Relaxed structures: P63/mmc NbSe2(0001) on I4/mcm Ta2Ni(101)

7 cells of NbSe2(0001) on 3 of Ta2Ni(101), with [1-100] along [010]; the film is strained by +2.7% and −3.1% in the plane and +0.4% along its normal. The learned potential PET-MAD placed the film on the substrate, for up to three pairs of terminations. DFT then relaxed up to 6 Å on each side of the interface, with the rest of the substrate held and the rest of the film rigid, and the same atoms of each slab alone.

The interface (14 Nb, 21 Ni, 28 Se and 42 Ta atoms), relaxed in r2SCAN+rVV10:
105
Lattice="-3.8143 4.8455 0 -7.3262 -9.691 0 0 0 38.4" pbc="T T F"
Ta -7.089 -4.301 7.571
Ta -5.919 0.545 7.571
Ta -0.934 0.545 7.571
Ni -9.583 -3.707 7.709
Ni -4.598 -3.707 7.709
Ni -3.427 1.138 7.709
Ta -9.522 -6.283 8.188
Ta -8.351 -1.438 8.188
Ta -3.367 -1.438 8.188
Ta -7.116 -6.856 9.272
Ta -5.946 -2.011 9.272
Ta -4.775 2.835 9.272
Ni -10.824 -4.606 9.634
Ni -5.839 -4.606 9.634
Ni -4.668 0.24 9.634
Ta -8.366 -3.909 9.944
Ta -3.381 -3.909 9.944
Ta -2.211 0.937 9.944
Ta -9.519 -6.27 11.167
Ta -8.348 -1.424 11.167
Ta -3.364 -1.424 11.167
Ni -7.034 -5.532 11.502
Ni -5.864 -0.686 11.502
Ni -0.879 -0.686 11.502
Ta -6.929 -8.123 11.864
Ta -5.759 -3.277 11.864
Ta -4.588 1.568 11.864
Ta -8.323 -3.875 13.049
Ta -3.338 -3.875 13.049
Ta -2.167 0.97 13.049
Ni -8.214 -6.466 13.395
Ni -7.043 -1.62 13.395
Ni -2.058 -1.62 13.395
Ta -5.721 -5.752 13.741
Ta -4.551 -0.906 13.741
Ta -3.38 3.94 13.741
Ta -5.703 -3.252 14.938
Ta -4.521 1.598 14.928
Ta -6.883 -8.093 14.962
Ni -8.235 -2.542 15.291
Ni -3.218 -2.529 15.295
Ni -2.051 2.313 15.309
Ta -6.936 -0.258 15.641
Ta -8.117 -5.122 15.686
Ta -1.897 -0.288 15.663
Ta -5.682 -5.709 16.843
Ta -4.49 -0.853 16.831
Ta -3.292 3.999 16.972
Ni -4.389 -3.417 17.226
Ni -3.203 1.384 17.178
Ni -9.385 -3.44 17.286
Ta -6.906 -2.713 17.43
Ta -8.048 -7.55 17.51
Ta -5.664 2.124 17.462
Ta -1.828 -0.276 18.618
Ta -6.87 -0.197 18.637
Ta -8.087 -5.108 18.817
Ni -5.634 -4.404 19.02
Ni -4.319 0.376 19.024
Ni -10.547 -4.304 19.277
Ta -4.726 -2.156 19.387
Ta -8.874 -2.018 19.394
Ta -3.184 2.583 19.426
Se -6.662 -1.392 21.103
Se -0.799 -0.712 21.096
Se -8.588 -6.968 21.171
Se -6.022 -4.942 21.203
Se -9.245 -3.725 21.228
Se -3.271 -2.888 21.287
Se -3.999 0.624 21.262
Nb -7.397 -8.588 22.91
Nb -7.971 -5.168 22.935
Nb -5.331 -3.029 22.855
Nb -8.595 -1.747 22.87
Nb -2.708 -0.973 22.919
Nb -3.277 2.537 22.856
Nb -5.962 0.395 22.959
Se -5.963 -4.932 24.515
Se -6.631 -1.503 24.533
Se -0.733 -0.767 24.536
Se -3.959 0.657 24.537
Se -8.661 -7.012 24.567
Se -9.245 -3.562 24.57
Se -3.397 -2.827 24.58
Se -6.643 -6.833 27.587
Se -9.87 -5.449 27.587
Se -4.005 -4.756 27.587
Se -7.231 -3.372 27.587
Se -4.593 -1.295 27.587
Se -1.955 0.781 27.587
Se -5.181 2.166 27.587
Nb -7.308 -8.698 29.236
Nb -7.897 -5.237 29.236
Nb -5.258 -3.16 29.236
Nb -8.485 -1.776 29.236
Nb -2.62 -1.083 29.236
Nb -5.847 0.301 29.236
Nb -3.209 2.378 29.236
Se -6.64 -6.831 30.905
Se -9.866 -5.447 30.905
Se -4.002 -4.755 30.905
Se -7.228 -3.37 30.905
Se -4.59 -1.294 30.905
Se -1.952 0.783 30.905
Se -5.178 2.167 30.905

The strained slab of P63/mmc NbSe2(0001) alone (14 Nb and 28 Se atoms), relaxed in r2SCAN+rVV10:
42
Lattice="-3.8143 4.8455 0 -7.3262 -9.691 0 0 0 23.04" pbc="T T F"
Se -8.608 -7.02 6.724
Se -5.97 -4.943 6.724
Se -9.196 -3.559 6.724
Se -3.332 -2.866 6.724
Se -6.558 -1.482 6.724
Se -0.694 -0.79 6.724
Se -3.92 0.595 6.724
Nb -7.353 -8.616 8.395
Nb -7.941 -5.155 8.395
Nb -5.303 -3.078 8.395
Nb -8.529 -1.693 8.395
Nb -2.665 -1.001 8.395
Nb -5.891 0.383 8.395
Nb -3.253 2.46 8.395
Se -8.611 -7.023 10.044
Se -5.973 -4.946 10.044
Se -9.199 -3.562 10.044
Se -3.335 -2.869 10.044
Se -6.561 -1.485 10.044
Se -0.696 -0.793 10.044
Se -3.923 0.592 10.044
Se -6.68 -6.757 12.997
Se -9.906 -5.373 12.997
Se -4.042 -4.681 12.997
Se -7.268 -3.296 12.997
Se -4.63 -1.219 12.997
Se -1.992 0.857 12.997
Se -5.218 2.242 12.997
Nb -7.345 -8.622 14.646
Nb -7.933 -5.161 14.646
Nb -5.295 -3.084 14.646
Nb -8.521 -1.7 14.646
Nb -2.657 -1.008 14.646
Nb -5.883 0.377 14.646
Nb -3.245 2.454 14.646
Se -6.676 -6.756 16.316
Se -9.903 -5.371 16.316
Se -4.038 -4.679 16.316
Se -7.265 -3.295 16.316
Se -4.626 -1.218 16.316
Se -1.988 0.859 16.316
Se -5.215 2.243 16.316

The interface (14 Nb, 21 Ni, 28 Se and 42 Ta atoms), relaxed in r2SCAN+rVV10:
105
Lattice="-3.8143 4.8455 0 -7.3262 -9.691 0 0 0 38.4" pbc="T T F"
Ni -9.597 -3.509 7.297
Ni -4.612 -3.509 7.297
Ni -3.441 1.337 7.297
Ta -9.529 -6.194 7.794
Ta -8.358 -1.349 7.794
Ta -3.373 -1.349 7.794
Ta -7.114 -6.888 8.843
Ta -5.944 -2.042 8.843
Ta -4.773 2.803 8.843
Ni -10.839 -4.608 9.079
Ni -5.854 -4.608 9.079
Ni -4.683 0.237 9.079
Ta -8.281 -3.893 9.341
Ta -3.296 -3.893 9.341
Ta -2.126 0.952 9.341
Ta -9.518 -6.248 10.667
Ta -8.347 -1.403 10.667
Ta -3.362 -1.403 10.667
Ni -7.033 -5.525 10.988
Ni -5.862 -0.679 10.988
Ni -0.877 -0.679 10.988
Ta -6.926 -8.139 11.356
Ta -5.756 -3.293 11.356
Ta -4.585 1.552 11.356
Ta -8.323 -3.875 12.537
Ta -3.338 -3.875 12.537
Ta -2.167 0.97 12.537
Ni -8.214 -6.466 12.883
Ni -7.043 -1.62 12.883
Ni -2.058 -1.62 12.883
Ta -5.721 -5.752 13.229
Ta -4.551 -0.906 13.229
Ta -3.38 3.94 13.229
Ta -6.892 -8.102 14.439
Ta -5.721 -3.256 14.439
Ta -4.551 1.589 14.439
Ni -8.216 -2.54 14.79
Ni -3.229 -2.538 14.77
Ni -2.055 2.312 14.782
Ta -6.949 -0.28 15.14
Ta -1.958 -0.258 15.136
Ta -8.092 -5.113 15.168
Ta -4.515 -0.846 16.276
Ta -3.34 3.98 16.271
Ta -5.683 -5.773 16.369
Ni -4.404 -3.484 16.645
Ni -9.365 -3.471 16.737
Ni -3.235 1.39 16.699
Ta -8.088 -7.596 17.035
Ta -6.924 -2.761 17.033
Ta -5.762 2.11 17.006
Ta -6.912 -0.271 18.318
Ta -8.069 -5.147 18.373
Ta -1.992 -0.288 18.355
Ni -5.533 -4.501 18.514
Ni -10.548 -4.44 18.513
Ni -4.471 0.472 18.563
Ta -4.388 -2.116 18.753
Ta -3.259 2.797 18.841
Ta -5.518 -6.997 19.079
Ta -8.191 -7.944 19.864
Ta -6.754 -2.921 19.871
Ta -5.793 2.153 19.887
Se -1.851 -0.417 21.347
Se -4.463 -2.51 21.429
Se -7.729 -1.069 21.404
Se -2.486 3.061 21.483
Se -6.308 -8.036 21.574
Se -7.189 -4.75 21.588
Se -4.935 0.724 21.672
Nb -8.429 -8.275 23.119
Nb -6.469 -2.777 23.144
Nb -3.205 -4.114 23.176
Nb -4.437 2.777 23.158
Nb -5.812 -6.168 23.261
Nb -9.092 -4.83 23.279
Nb -3.723 -0.729 23.253
Se -4.487 -2.568 24.84
Se -7.638 -1.144 24.841
Se -1.762 -0.436 24.835
Se -2.431 2.934 24.818
Se -6.526 -8.05 24.882
Se -7.104 -4.598 24.897
Se -5.038 0.904 24.873
Se -7.73 -6.528 27.901
Se -5.091 -4.452 27.901
Se -8.318 -3.067 27.901
Se -2.453 -2.375 27.901
Se -5.679 -0.99 27.901
Se -3.041 1.086 27.901
Se -3.63 4.547 27.901
Nb -5.756 -6.316 29.55
Nb -8.983 -4.932 29.55
Nb -6.345 -2.855 29.55
Nb -3.707 -0.779 29.55
Nb -6.933 0.606 29.55
Nb -1.068 1.298 29.55
Nb -4.295 2.683 29.55
Se -7.726 -6.527 31.22
Se -5.088 -4.45 31.22
Se -8.314 -3.066 31.22
Se -2.45 -2.373 31.22
Se -5.676 -0.989 31.22
Se -3.038 1.088 31.22
Se -3.626 4.549 31.22

The interface (14 Nb, 21 Ni, 28 Se and 42 Ta atoms), relaxed in r2SCAN+rVV10:
105
Lattice="-3.8143 4.8455 0 -7.3262 -9.691 0 0 0 38.4" pbc="T T F"
Ta -7.13 -6.867 7.357
Ta -5.959 -2.022 7.357
Ta -4.789 2.824 7.357
Ta -7.245 -4.344 8.319
Ta -6.074 0.502 8.319
Ta -1.089 0.502 8.319
Ni -9.667 -3.663 8.561
Ni -4.682 -3.663 8.561
Ni -3.511 1.183 8.561
Ta -9.558 -6.218 8.815
Ta -8.387 -1.372 8.815
Ta -3.402 -1.372 8.815
Ta -7.158 -6.847 10.152
Ta -5.987 -2.002 10.152
Ta -4.817 2.844 10.152
Ni -10.838 -4.621 10.451
Ni -5.853 -4.621 10.451
Ni -4.683 0.225 10.451
Ta -8.358 -3.896 10.831
Ta -3.373 -3.896 10.831
Ta -2.203 0.95 10.831
Ta -9.529 -6.257 12.027
Ta -8.358 -1.412 12.027
Ta -3.373 -1.412 12.027
Ni -7.036 -5.535 12.362
Ni -5.866 -0.69 12.362
Ni -0.881 -0.69 12.362
Ta -6.934 -8.135 12.7
Ta -5.764 -3.289 12.7
Ta -4.593 1.556 12.7
Ta -8.323 -3.875 13.91
Ta -3.338 -3.875 13.91
Ta -2.167 0.97 13.91
Ni -8.214 -6.466 14.256
Ni -7.043 -1.62 14.256
Ni -2.058 -1.62 14.256
Ta -5.712 -5.758 14.642
Ta -4.545 -0.905 14.614
Ta -3.356 3.954 14.623
Ta -4.529 1.609 15.733
Ta -6.857 -8.093 15.829
Ta -5.722 -3.251 15.789
Ni -3.25 -2.531 16.109
Ni -8.219 -2.545 16.213
Ni -2.032 2.333 16.15
Ta -6.941 -0.288 16.498
Ta -1.941 -0.252 16.494
Ta -8.062 -5.127 16.564
Ta -4.528 -0.881 17.757
Ta -3.317 3.963 17.797
Ta -5.646 -5.741 17.879
Ni -4.404 -3.415 18.035
Ni -3.253 1.451 17.968
Ni -9.375 -3.493 18.192
Ta -5.746 2.176 18.18
Ta -8.063 -7.653 18.353
Ta -6.881 -2.806 18.372
Ta -6.918 -0.195 19.386
Ta -2.116 -0.231 19.447
Ta -8.001 -5.22 19.535
Ni -4.539 0.708 19.74
Ni -10.782 -4.497 20.06
Ni -5.433 -3.991 20.131
Se -8.552 -7.712 21.207
Se -6.628 -2.194 21.301
Se -4.45 3.272 21.294
Se -5.988 -5.748 21.446
Se -3.347 -3.558 21.506
Se -9.111 -4.192 21.589
Se -3.869 -0.224 21.603
Nb -7.315 -9.363 23.108
Nb -7.933 -5.91 23.131
Nb -5.33 -3.822 23.145
Nb -5.932 -0.387 23.138
Nb -3.186 1.745 23.07
Nb -8.505 -2.357 23.194
Nb -2.575 -1.753 23.154
Se -8.577 -7.788 24.743
Se -5.991 -5.652 24.823
Se -9.194 -4.29 24.81
Se -3.331 -3.605 24.795
Se -6.528 -2.22 24.816
Se -3.896 -0.13 24.76
Se -4.426 3.3 24.765
Se -6.58 -7.585 27.828
Se -9.806 -6.201 27.828
Se -7.168 -4.124 27.828
Se -4.53 -2.048 27.828
Se -7.756 -0.663 27.828
Se -1.892 0.029 27.828
Se -5.118 1.413 27.828
Nb -7.245 -9.45 29.477
Nb -7.833 -5.989 29.477
Nb -5.195 -3.912 29.477
Nb -8.421 -2.528 29.477
Nb -2.557 -1.836 29.477
Nb -5.783 -0.451 29.477
Nb -3.145 1.625 29.477
Se -6.576 -7.584 31.146
Se -9.803 -6.199 31.146
Se -7.164 -4.123 31.146
Se -4.526 -2.046 31.146
Se -7.753 -0.661 31.146
Se -1.888 0.031 31.146
Se -5.114 1.415 31.146
